Relaxed surfaces of CdOF2Rb2 (Immm)

Miller indices refer to the conventional cell with roughly a = 3.9 Å, b = 4.2 Å, c = 14.3 Å. A slab's termination, or an adsorbate's site, needn't be the most stable one. Unless it was free, the lattice is the bulk crystal's, which may come from another functional.

A (013) slab (10 Cd, 20 F, 10 O and 20 Rb atoms), relaxed in r2SCAN with the first 30 atoms held:
60
Lattice="7.8063 0 0 1.9516 9.7407 0 0 0 31.9144" pbc="T T F"
Rb 1.952 1.989 12.676
Rb 5.855 1.989 12.676
Cd 3.903 5.099 12.786
Cd 7.806 5.099 12.786
Rb 1.952 8.209 12.896
Rb 5.855 8.209 12.896
F 3.903 3.226 14.292
F 7.806 3.226 14.292
O 3.903 6.374 14.372
O 7.806 6.374 14.372
F 3.903 9.522 14.451
F 7.806 9.522 14.451
Rb 1.952 4.538 15.847
Rb 5.855 4.538 15.847
Cd 3.903 7.649 15.957
Cd 7.806 7.649 15.957
Rb 3.903 1.018 16.067
Rb 7.806 1.018 16.067
F 3.903 5.775 17.463
F 7.806 5.775 17.463
O 3.903 8.923 17.543
O 7.806 8.923 17.543
F 1.952 2.331 17.622
F 5.855 2.331 17.622
Rb 1.952 7.088 19.018
Rb 5.855 7.088 19.018
Cd 1.952 0.457 19.128
Cd 5.855 0.457 19.128
Rb 3.903 3.567 19.238
Rb 7.806 3.567 19.238
F 1.858 7.675 8.332
O 1.96 1.999 8.684
F 5.862 2.282 9.147
Rb 3.859 9.012 9.277
Rb 7.853 9.141 9.415
Cd 3.685 2.381 9.747
Cd 8.039 2.39 9.739
Rb 1.945 5.515 9.737
Rb 5.859 5.299 9.79
F 3.901 0.52 11.037
F 7.813 0.532 11.048
O 3.947 3.873 11.199
O 7.762 3.879 11.193
F 3.999 6.937 11.165
F 7.72 6.96 11.17
O 1.894 1.683 20.715
O 5.886 1.674 20.723
F 7.897 8.335 20.746
F 3.811 8.36 20.75
F 1.956 5.035 20.876
F 5.848 5.023 20.865
Rb 7.798 0.258 22.124
Rb 3.908 0.035 22.18
Cd 2.174 3.172 22.165
Cd 5.62 3.166 22.176
Rb 7.761 6.152 22.501
Rb 3.948 6.286 22.636
F 7.798 3.274 22.761
O 3.894 3.559 23.233
F 5.952 7.618 23.587
